Relaxed structures from a DFT study of these cases:
- an O vacancy with 2 N in place of 2 O beside it near the interface of amorphous HfO2 on amorphous InGa3Zn2O8
- an O vacancy near the interface of amorphous HfO2 on amorphous InGa3Zn2O8

They can include metastable forms and reference structures, such as a clean host or a free molecule. Learned potentials proposed many of the starting structures, and made any amorphous part.

A periodic cell (Ga30Hf40In10N2O157Zn20, charge +2), relaxed in r2SCAN:
259
Lattice="11 0 0 0 11 0 0 0 25.96" pbc="T T T"
O 6.323 8.378 0
Ga 0.869 4.839 0.209
O 0.637 1.322 0.33
Ga 1.843 9.329 0.532
O 4.527 5.736 0.721
O 4.325 10.973 0.659
O 0.622 7.974 0.782
O 3.486 8.45 0.915
Zn 4.783 1.881 0.98
O 10.277 5.808 0.95
In 9.727 2.431 1.068
O 7.689 9.953 1.344
O 1.852 5.489 1.694
O 7.204 5.862 1.685
Zn 7.283 0.841 1.752
Zn 7.104 7.957 1.782
In 9.793 9.825 1.823
O 1.043 10.345 1.892
Ga 1.411 1.287 2.084
Zn 5.75 4.557 2.054
Ga 4.541 9.757 2.098
O 3.167 2.017 2.155
O 6.218 2.596 2.17
Ga 0.527 6.756 2.28
O 9.08 7.78 2.29
O 0.593 3.026 2.356
O 9.351 0.855 2.458
O 8.873 3.686 2.54
Ga 8.911 5.561 2.506
In 3.493 6.754 2.458
Zn 2.657 3.831 2.675
O 5.272 8.053 2.859
O 5.796 0.034 3.036
O 1.722 7.835 3.182
O 4.292 4.869 3.36
O 3.357 10.158 3.448
Zn 7.566 2.822 3.65
O 10.592 5.769 3.557
Zn 4.078 1.009 3.669
Ga 1.519 9.66 3.689
Ga 0.205 4.048 3.888
O 1.205 0.745 4.015
O 10.361 9.619 3.963
O 8.146 6.031 4.243
In 9.095 7.918 4.434
In 10.121 0.782 4.47
O 1.944 4.261 4.546
Ga 6.767 10.622 4.524
Ga 5.534 7.804 4.701
O 7.144 8.854 4.709
O 3.549 6.876 4.844
O 8.067 0.922 4.958
O 10.254 2.928 5.001
Ga 3.533 5.009 5.134
O 6.706 3.443 5.22
O 3.755 1.913 5.281
Ga 7.266 5.134 5.545
O 1.724 9.387 5.577
O 5.926 6.359 5.742
In 1.977 1.115 5.974
Ga 2.855 8.06 6.043
O 5.957 0.229 6.082
Zn 5.146 2.794 6.217
O 9.781 7.874 6.385
O 4.671 8.651 6.354
O 10.863 0.254 6.491
Zn 0.083 9.255 6.613
Ga 7.572 1.071 6.81
Ga 10.483 3.325 6.776
O 4.135 4.446 6.808
O 10.629 5.116 7.087
O 1.101 2.554 7.245
O 8.044 5.133 7.232
Ga 4.861 10.299 7.19
O 3.174 0.006 7.43
Zn 5.704 7.172 7.435
Ga 9.229 6.544 7.514
O 9.115 2.235 7.554
O 2.153 7.424 7.624
O 6.432 2.212 7.793
O 8.379 10.655 7.798
Zn 1.063 5.85 7.967
Ga 10.021 0.528 8.134
O 7.451 7.536 8.268
O 0.532 9.743 8.582
In 7.782 3.617 8.714
Ga 4.244 4.601 8.703
O 5.868 10.259 8.742
Zn 1.823 2.436 8.94
Ga 7.561 9.302 8.874
Ga 2.299 10.281 8.884
O 4.593 6.61 8.953
O 10.367 6.933 9.035
Zn 5.352 1.538 9.187
O 3.784 2.821 9.173
O 6.048 4.542 9.427
O 2.403 5.395 9.38
Ga 2.886 7.369 9.381
O 3.561 9.128 9.578
O 10.131 0.837 9.914
O 9.364 4.154 9.928
O 2.111 0.703 9.983
Ga 10.865 8.689 9.972
O 9.047 9.108 10.107
In 6.374 6.483 10.18
Ga 9.794 5.855 10.417
O 1.069 3.015 10.612
O 1.45 7.825 10.597
O 6.515 8.648 10.612
Ga 4.998 9.845 10.645
O 4.958 0.712 10.817
Ga 1.8 4.649 11.017
O 8.282 6.545 11.181
Zn 0.755 0.407 11.297
Ga 8.902 0.626 11.264
In 3.363 1.956 11.3
O 7.961 2.235 11.307
O 0.21 5.467 11.525
O 3.469 4.037 11.615
In 10.136 3.205 11.719
Ga 8.11 8.555 11.695
O 0.154 9.601 11.878
O 5.641 6.231 12.16
O 8.178 10.34 12.304
O 4.574 9.396 12.407
O 10.381 1.219 12.508
Ga 1.22 8.089 12.498
N 7.334 2.011 12.6
Ga 4.142 5.291 12.729
O 2.335 0.887 12.802
O 2.447 6.407 12.822
Zn 7.664 5.748 13.037
O 0.955 3.578 13.202
Zn 5.709 8.045 13.217
O 9.387 4.5 13.304
O 10.659 7.392 13.336
O 7.706 7.791 13.368
Zn 9.996 10.344 13.451
Zn 3.315 10.237 13.55
Hf 0.253 5.459 13.701
Hf 6.982 0.928 14.137
O 2.063 8.653 14.102
Hf 1.107 1.851 14.191
N 4.246 5.111 14.547
O 7.234 4.837 14.747
Hf 3.176 6.901 14.84
Zn 9.197 7.546 14.761
O 8.573 10.706 14.815
O 5.167 1.879 14.884
O 4.939 7.91 14.98
O 0.256 10.981 15.05
O 10.363 2.444 15.128
Hf 5.579 3.835 15.226
O 1.551 5.699 15.259
O 5.886 10.454 15.302
O 10.045 5.779 15.437
O 2.975 10.713 15.407
O 7.857 2.159 15.544
Hf 8.965 3.974 15.481
O 2.217 2.525 15.622
Hf 9.505 0.897 16.086
Hf 1.395 9.567 16.131
O 7.953 7.826 16.228
Hf 4.539 0.558 16.372
Hf 6.144 8.77 16.446
O 2.525 7.742 16.633
O 10.797 8.095 16.569
O 0.021 4.025 17.046
Hf 0.578 6.182 16.965
O 5.512 4.087 17.156
Hf 1.843 3.138 17.429
O 8.358 4.494 17.353
O 10.052 10.448 17.504
O 5.407 7.222 17.636
O 4.714 9.784 17.63
O 5.969 1.203 17.715
Hf 9.077 8.582 17.826
O 3.502 1.911 17.925
O 9.352 1.913 17.894
O 2.077 10.173 17.857
O 2.189 5.074 17.968
Hf 6.791 5.721 18.024
O 7.377 9.722 17.964
Hf 3.548 8.156 18.441
O 0.948 1.718 18.556
Hf 9.917 3.728 18.773
O 10.651 5.851 18.8
O 8.137 6.983 18.797
Hf 5.283 2.851 18.861
O 1.585 7.657 19.056
Hf 10.135 0.542 19.223
Hf 6.527 0.073 19.36
Hf 2.664 0.499 19.376
O 5.993 4.841 19.544
O 10.088 8.486 19.586
O 3.758 6.547 19.727
O 6.944 2.178 19.858
Hf 1.725 5.754 19.911
O 4.656 0.97 20.028
O 8.651 4.614 20.03
O 0.707 3.947 20.112
O 3.313 9.517 20.062
O 0.774 10.822 20.216
O 8.444 10.88 20.175
O 9.819 2.22 20.448
O 4.153 3.462 20.441
Hf 9.428 6.513 20.431
Hf 0.875 8.829 20.61
O 6.192 9.797 20.981
O 2.344 1.678 21.106
Hf 4.673 5.349 21.228
O 0.353 6.801 21.283
Hf 7.664 3.338 21.364
O 8.113 7.711 21.39
Hf 0.544 2.418 21.489
O 2.582 5.566 21.74
Hf 4.378 9.067 21.866
Hf 8.153 9.66 21.871
Hf 4.206 2.039 22.025
O 6.584 4.912 22.032
O 5.307 7.207 22.02
O 10.301 9.497 21.989
O 2.3 8.429 22.123
O 9.079 5.54 22.335
O 6.226 2.182 22.502
O 4.198 10.982 22.512
O 4.211 4 22.917
Hf 7.232 6.673 22.937
O 8.697 2.812 23.008
O 0.468 3.552 23.087
Hf 1.63 6.759 23.099
O 0.434 0.981 23.187
O 7.257 8.71 23.533
O 8.713 10.783 23.54
Hf 10.715 10.194 23.799
Hf 9.621 4.432 23.929
O 3.172 1.729 24.021
O 0.326 8.21 23.973
O 4.301 8.938 24.005
Hf 7.106 2.192 24.42
O 3.124 6.378 24.39
O 0.318 5.797 24.522
O 5.816 5.976 24.469
Hf 1.262 2.21 24.629
O 8.567 6.444 24.638
Hf 3.931 10.874 24.556
O 6.069 0.308 24.654
Hf 4.142 4.491 24.817
O 1.921 10.275 24.928
O 8.038 3.889 25.145
Hf 7.509 9.986 25.181
O 5.421 3.003 25.41
Hf 10.206 7.367 25.416
Hf 4.659 7.472 25.353
O 10.683 3.488 25.508
O 2.329 3.836 25.471
O 9.632 9.413 25.549
Zn 7.208 5.483 25.794
O 8.19 1.234 25.897

A periodic cell (Ga30Hf40In10N2O157Zn20, charge +1, net moment 1 μB), relaxed in r2SCAN:
259
Lattice="11 0 0 0 11 0 0 0 25.96" pbc="T T T"
O 6.289 8.417 0.009
Ga 0.872 4.862 0.194
O 0.648 1.352 0.364
Ga 1.817 9.373 0.539
O 4.266 0 0.666
O 4.523 5.758 0.734
O 10.287 5.846 0.945
O 0.497 8.108 0.851
O 3.446 8.468 0.909
Zn 4.784 1.893 0.987
In 9.754 2.452 1.082
O 7.712 9.974 1.32
Zn 7.302 0.863 1.706
O 1.84 5.529 1.677
O 7.183 5.862 1.707
Zn 7.081 7.978 1.776
In 9.806 9.805 1.805
O 1.073 10.39 1.926
Ga 1.426 1.307 2.113
O 6.24 2.621 2.132
Zn 5.723 4.572 2.067
Ga 4.503 9.779 2.091
O 3.178 2.04 2.182
Ga 0.516 6.79 2.271
O 9.019 7.771 2.322
O 9.367 0.861 2.438
O 0.614 3.054 2.365
Ga 8.897 5.614 2.524
In 3.479 6.774 2.455
O 8.918 3.727 2.554
Zn 2.636 3.854 2.686
O 5.241 8.08 2.853
O 5.772 0.061 2.961
O 1.725 7.862 3.155
O 4.254 4.894 3.362
O 3.363 10.159 3.496
Zn 7.565 2.868 3.614
O 10.594 5.815 3.56
Zn 4.058 1.013 3.703
Ga 1.515 9.671 3.71
Ga 0.176 4.083 3.87
O 1.187 0.763 4.042
O 10.323 9.63 3.951
O 8.174 6.031 4.294
Ga 6.756 10.641 4.433
In 10.094 0.8 4.452
In 9.066 7.938 4.465
O 1.907 4.28 4.569
Ga 5.477 7.866 4.703
O 7.114 8.881 4.683
O 8.024 0.973 4.886
O 3.485 6.895 4.857
O 10.274 2.962 5.013
O 6.62 3.529 5.107
Ga 3.49 5.047 5.137
O 3.68 1.942 5.289
Ga 7.217 5.168 5.559
O 1.629 9.325 5.576
O 5.893 6.417 5.715
O 5.868 0.244 5.935
In 1.892 1.208 6.004
Ga 2.781 8.042 6.085
Zn 5.071 2.875 6.162
O 4.593 8.672 6.336
O 9.726 7.879 6.43
O 10.822 0.286 6.471
Zn 0.013 9.28 6.641
Ga 7.455 1.131 6.71
Ga 10.458 3.4 6.782
O 4.105 4.527 6.813
Ga 4.724 10.384 7.048
O 1.023 2.584 7.344
O 10.495 5.15 7.271
O 7.887 5.18 7.308
Zn 5.621 7.173 7.426
O 3.016 10.972 7.402
O 9.072 2.304 7.471
O 6.31 2.302 7.578
Ga 9.049 6.632 7.603
O 2.088 7.46 7.699
O 8.287 10.766 7.739
Ga 9.953 0.645 8.072
Zn 0.935 5.949 8.079
O 7.365 7.651 8.2
O 0.387 9.766 8.605
O 5.717 10.395 8.586
In 7.719 3.526 8.687
Ga 4.248 4.601 8.72
Ga 7.34 9.411 8.765
O 4.557 6.564 8.935
Ga 2.186 10.268 8.906
Zn 1.922 2.532 8.97
Zn 5.411 1.434 9.14
O 3.864 2.83 9.101
O 10.144 6.995 9.17
O 2.31 5.454 9.484
Ga 2.821 7.35 9.477
O 6.033 4.496 9.673
O 3.434 9.117 9.673
O 10.002 1.019 9.877
O 1.962 0.707 9.961
O 7.243 1.82 10.031
Ga 10.649 8.752 9.984
O 8.8 9.517 10.088
O 8.934 4.164 10.263
In 6.269 6.552 10.293
O 6.356 8.806 10.502
Ga 8.387 0.515 10.618
Ga 9.533 5.876 10.579
O 1.251 7.827 10.633
O 4.799 0.697 10.826
O 1.526 3.067 10.783
Ga 4.814 9.864 10.78
Ga 1.597 4.826 11.141
O 8.155 6.906 11.116
Zn 0.506 0.62 11.187
Zn 6.184 3.188 11.318
In 3.236 1.924 11.388
O 10.866 5.243 11.634
Ga 7.873 8.779 11.689
O 10.89 9.666 11.806
O 4.383 3.577 11.922
O 5.133 6.52 12.002
In 9.387 3.127 12.107
O 7.902 10.764 12.223
O 2.306 5.879 12.495
Ga 0.941 8.183 12.463
O 10.495 1.4 12.65
O 4.646 9.492 12.551
N 7.373 2.475 12.655
Ga 4.068 5.186 12.724
O 2.304 0.763 12.873
Zn 9.819 10.576 13.246
Zn 5.657 7.955 13.259
O 1.125 3.607 13.438
O 10.58 7.309 13.353
O 7.59 8.222 13.394
Zn 3.26 10.174 13.617
O 9.405 4.375 13.742
Hf 0.203 5.38 13.784
O 2.143 8.448 13.827
Hf 7.016 0.887 14.15
Hf 1.125 1.819 14.175
N 4.326 5.288 14.552
Zn 8.881 7.317 14.553
O 8.576 10.704 14.748
O 5.236 1.98 14.811
Hf 3.21 7.009 14.893
O 4.929 8.048 15.05
O 0.285 10.917 15.065
O 10.495 2.365 15.333
Hf 5.601 3.963 15.258
O 1.581 5.79 15.257
O 5.884 10.616 15.344
O 7.933 2.149 15.41
O 3.029 10.474 15.522
O 7.246 5.017 15.617
O 10.041 5.829 15.603
O 2.454 2.213 15.673
Hf 9.093 3.962 15.792
Hf 9.58 0.803 16.094
O 7.935 7.838 16.201
Hf 4.407 0.767 16.28
Hf 1.292 9.61 16.336
Hf 6.167 8.878 16.461
O 2.584 7.786 16.678
O 10.886 8.054 16.702
Hf 0.619 6.16 17.002
O 0.021 4.014 17.067
O 5.255 4.063 17.155
Hf 1.865 3.06 17.369
O 10.276 10.377 17.464
O 5.908 1.262 17.64
O 5.465 7.287 17.632
O 8.46 4.327 17.701
Hf 6.855 5.681 17.788
Hf 9.118 8.503 17.778
O 4.851 9.857 17.814
O 9.384 1.811 17.892
O 7.534 9.816 17.858
O 3.484 1.91 18.015
O 2.207 4.976 17.986
O 2.103 10.191 17.979
Hf 3.64 8.171 18.465
O 0.946 1.762 18.582
O 8.218 6.889 18.715
Hf 5.296 2.876 18.857
Hf 10.031 3.648 18.898
O 10.737 5.798 18.878
O 1.653 7.636 19.086
Hf 6.469 0.043 19.248
Hf 10.128 0.449 19.234
Hf 2.708 0.513 19.446
O 6.119 4.809 19.434
O 10.115 8.492 19.57
O 3.827 6.52 19.683
O 6.958 2.129 19.816
Hf 1.769 5.716 19.919
O 4.676 0.984 20.056
O 3.323 9.515 20.115
O 8.41 10.845 20.127
O 0.769 3.921 20.246
O 8.869 4.551 20.269
O 0.787 10.841 20.271
O 9.87 2.113 20.451
O 4.202 3.487 20.46
Hf 9.458 6.521 20.457
Hf 0.92 8.822 20.598
O 6.168 9.791 20.915
O 2.381 1.672 21.159
Hf 4.741 5.377 21.177
Hf 7.621 3.308 21.313
O 0.388 6.81 21.293
O 8.068 7.719 21.333
Hf 0.558 2.344 21.524
O 2.653 5.618 21.74
Hf 8.12 9.665 21.817
Hf 4.406 9.086 21.884
Hf 4.232 2.062 22.044
O 6.635 4.942 21.994
O 5.305 7.219 22.025
O 10.276 9.479 21.972
O 2.308 8.457 22.148
O 4.246 0.002 22.537
O 6.242 2.178 22.519
O 9.128 5.735 22.476
O 8.718 2.84 22.943
O 4.251 4.02 22.917
Hf 7.24 6.712 22.956
O 0.482 3.526 23.109
Hf 1.647 6.782 23.091
O 0.432 0.973 23.222
O 7.182 8.753 23.484
O 8.68 10.794 23.499
Hf 10.681 10.187 23.772
Hf 9.664 4.409 23.875
O 3.181 1.749 24.031
O 0.354 8.232 23.985
O 4.281 8.953 24.024
Hf 7.117 2.227 24.421
O 3.11 6.383 24.414
O 0.318 5.813 24.514
O 5.802 5.992 24.471
Hf 3.924 10.887 24.568
O 6.073 0.342 24.709
Hf 1.276 2.21 24.656
O 8.475 6.629 24.739
Hf 4.152 4.506 24.807
O 1.913 10.314 24.938
O 8.039 3.962 25.062
Hf 7.501 9.984 25.15
O 5.435 3.026 25.413
Hf 10.2 7.375 25.397
Hf 4.641 7.481 25.36
O 10.682 3.513 25.516
O 2.335 3.848 25.477
O 9.609 9.44 25.505
Zn 7.21 5.516 25.807
O 8.227 1.302 25.883

A periodic cell (Ga30Hf40In10N2O157Zn20, charge +4, net moment 2 μB), relaxed in r2SCAN:
259
Lattice="11 0 0 0 11 0 0 0 25.96" pbc="T T T"
Ga 0.859 4.813 0.199
O 0.61 1.306 0.32
Ga 1.812 9.329 0.535
O 4.49 5.731 0.731
O 0.635 7.929 0.711
O 4.331 10.982 0.667
O 10.238 5.8 0.893
O 3.467 8.471 0.926
Zn 4.771 1.899 0.997
In 9.697 2.445 1.038
O 7.649 9.958 1.337
O 7.203 5.885 1.634
O 1.819 5.494 1.685
Zn 7.262 0.857 1.764
Zn 7.092 7.97 1.787
In 9.751 9.839 1.835
O 0.992 10.335 1.889
Zn 5.728 4.593 2.039
Ga 1.376 1.296 2.077
Ga 4.519 9.783 2.127
O 3.138 2.024 2.155
O 6.199 2.627 2.174
Ga 0.483 6.771 2.243
O 0.562 3.043 2.315
O 9.084 7.796 2.3
O 9.31 0.875 2.45
O 8.844 3.699 2.521
Ga 8.881 5.574 2.504
In 3.443 6.78 2.484
Zn 2.65 3.847 2.666
O 5.249 8.075 2.859
O 5.765 0.061 3.055
O 1.663 7.855 3.161
O 4.271 4.906 3.362
O 10.557 5.78 3.525
O 3.31 10.178 3.454
Zn 4.034 1.028 3.687
Zn 7.533 2.867 3.659
Ga 1.466 9.677 3.695
Ga 0.183 4.064 3.845
O 1.158 0.778 4.006
O 10.314 9.655 3.984
O 8.103 6.064 4.228
In 10.076 0.821 4.469
O 1.913 4.289 4.532
In 9.074 7.939 4.456
Ga 6.737 10.659 4.547
Ga 5.505 7.852 4.71
O 7.12 8.89 4.72
O 3.509 6.923 4.846
O 8.028 0.97 4.968
O 10.227 2.987 4.993
Ga 3.496 5.054 5.124
O 6.69 3.491 5.247
O 3.721 1.933 5.301
Ga 7.231 5.194 5.553
O 1.665 9.417 5.578
O 5.896 6.423 5.766
In 1.921 1.172 5.971
Ga 2.821 8.114 6.046
O 5.92 0.273 6.103
Zn 5.102 2.854 6.218
O 9.77 7.895 6.415
O 4.628 8.709 6.364
O 10.826 0.308 6.51
Zn 0.034 9.309 6.637
Ga 7.519 1.152 6.811
Ga 10.441 3.411 6.761
O 4.09 4.507 6.799
O 1.049 2.627 7.236
Ga 4.783 10.367 7.189
O 7.981 5.249 7.258
O 10.545 5.164 7.277
O 3.078 0.027 7.442
O 9.062 2.329 7.52
Zn 5.714 7.25 7.458
Ga 9.135 6.674 7.621
O 2.09 7.495 7.633
O 6.386 2.28 7.812
O 8.321 10.756 7.849
Zn 1.103 5.854 7.903
Ga 9.97 0.64 8.129
O 7.443 7.675 8.294
In 7.742 3.704 8.676
Ga 4.217 4.657 8.692
O 0.399 9.78 8.65
O 5.77 10.35 8.771
Zn 1.803 2.511 8.911
Ga 7.459 9.422 8.907
Ga 2.187 10.326 8.9
O 4.568 6.71 8.952
O 3.745 2.875 9.123
Zn 5.279 1.596 9.189
O 10.112 7.042 9.246
O 2.416 5.469 9.347
O 6.004 4.611 9.443
Ga 2.844 7.439 9.38
O 3.457 9.206 9.652
O 10.028 1.073 9.897
O 1.989 0.76 9.976
Ga 10.747 8.704 10.037
O 9.15 4.119 10.141
In 6.226 6.513 10.284
O 8.902 9.435 10.308
Ga 9.637 5.836 10.589
O 1.383 7.847 10.617
O 6.388 8.679 10.613
O 1.259 3.124 10.659
Ga 4.915 9.941 10.658
O 4.843 0.803 10.838
Ga 1.925 4.857 11.056
Ga 8.943 0.337 11.175
O 7.594 2.001 11.31
In 3.249 2.081 11.285
O 8.125 6.617 11.323
Zn 0.765 0.396 11.386
O 0.144 5.35 11.505
O 3.619 4.101 11.603
In 10.369 3.14 11.661
Ga 7.853 8.644 11.817
O 0.04 9.599 11.881
O 5.457 6.321 12.292
N 6.992 2.026 12.402
O 7.756 10.51 12.353
O 10.181 1.125 12.455
Ga 1.206 8.042 12.507
O 4.634 9.569 12.478
O 2.299 6.151 12.572
O 2.244 0.908 12.774
Ga 4.003 5.292 12.938
Zn 7.324 5.939 13.137
O 1.156 3.462 13.323
O 9.66 4.308 13.317
O 10.671 7.296 13.32
Zn 5.378 8.06 13.335
O 7.554 7.908 13.501
Zn 3.209 10.297 13.461
Zn 10.255 10.313 13.552
Hf 0.507 5.391 13.68
O 1.927 8.864 13.987
Hf 7.037 0.45 14.12
Hf 1.34 1.818 14.421
O 7.337 4.622 14.518
N 4.441 4.725 14.628
Zn 9.29 7.506 14.708
O 5.302 1.55 14.845
O 8.702 10.484 14.8
O 4.892 7.569 15.107
O 7.916 1.982 15.231
O 10.493 2.337 15.176
Hf 5.851 3.463 15.23
Hf 9.145 3.904 15.242
O 1.862 5.747 15.238
O 0.314 10.943 15.154
O 5.983 10.167 15.289
O 2.973 10.864 15.341
O 10.25 5.686 15.39
O 2.386 2.637 15.792
Hf 3.863 6.074 16.039
Hf 1.572 9.419 16.009
Hf 9.566 0.809 16.076
O 8.091 7.669 16.227
Hf 4.606 0.342 16.436
O 10.902 8.089 16.531
Hf 6.237 8.484 16.466
O 2.604 7.679 16.714
Hf 0.695 6.167 16.853
O 5.609 3.938 17.111
O 0.221 3.997 17.052
O 8.48 4.399 17.142
O 5.425 6.792 17.447
Hf 1.968 3.131 17.621
O 4.819 9.56 17.572
O 10.004 10.418 17.563
O 6.039 1.081 17.694
O 9.399 1.892 17.82
O 2.47 5.164 17.82
Hf 9.154 8.524 17.828
O 2.279 10.103 17.8
O 3.576 1.777 17.95
O 7.398 9.577 17.96
Hf 7.035 5.47 18.12
O 0.989 1.619 18.546
Hf 3.483 8.239 18.547
Hf 9.972 3.71 18.64
O 10.727 5.832 18.739
O 8.107 6.988 18.813
Hf 5.326 2.735 18.909
O 1.58 7.705 19.116
Hf 10.172 0.555 19.223
Hf 6.616 0.003 19.39
Hf 2.692 0.442 19.393
O 5.91 4.717 19.523
O 10.062 8.406 19.628
O 8.48 4.615 19.679
O 3.786 6.577 19.724
O 7.027 2.133 19.841
O 0.931 3.874 19.888
Hf 1.78 5.781 19.893
O 4.743 0.918 20.043
O 3.386 9.56 20.114
O 0.786 10.745 20.163
O 8.509 10.852 20.204
O 9.871 2.323 20.391
O 4.109 3.391 20.427
Hf 9.45 6.411 20.387
Hf 0.81 8.796 20.695
O 6.252 9.702 20.957
O 2.373 1.603 21.119
Hf 4.698 5.271 21.197
O 0.371 6.729 21.276
Hf 7.802 3.354 21.355
Hf 0.622 2.454 21.459
O 8.281 7.572 21.551
O 2.604 5.534 21.704
Hf 4.395 9.061 21.918
Hf 8.204 9.586 21.886
Hf 4.255 2.014 22.044
O 6.669 4.952 21.976
O 9.319 5.012 21.971
O 5.253 7.163 22.033
O 10.331 9.487 22.017
O 2.326 8.395 22.109
O 6.276 2.231 22.455
O 4.266 10.968 22.534
O 4.26 3.997 22.901
O 8.726 2.701 23.038
Hf 7.06 6.722 22.966
O 0.433 0.978 23.146
O 0.594 3.54 23.06
Hf 1.66 6.717 23.1
O 7.149 8.738 23.491
O 8.724 10.719 23.536
Hf 10.744 10.195 23.835
Hf 9.658 4.38 23.862
O 3.204 1.717 24.01
O 0.359 8.197 23.954
O 4.271 8.921 24.04
Hf 7.117 2.181 24.405
O 8.644 6.331 24.384
O 3.154 6.357 24.376
O 0.336 5.768 24.483
O 5.819 5.954 24.507
O 6.063 0.308 24.638
Hf 1.283 2.173 24.62
Hf 3.943 10.866 24.583
Hf 4.145 4.468 24.823
O 1.894 10.298 24.931
O 8.071 3.86 25.125
Hf 7.496 9.992 25.181
O 5.429 3 25.408
Hf 10.204 7.335 25.359
Hf 4.635 7.458 25.417
O 10.697 3.456 25.452
O 2.334 3.812 25.474
O 9.614 9.365 25.54
Zn 7.28 5.455 25.759
O 8.18 1.201 25.881
O 6.348 8.338 25.925
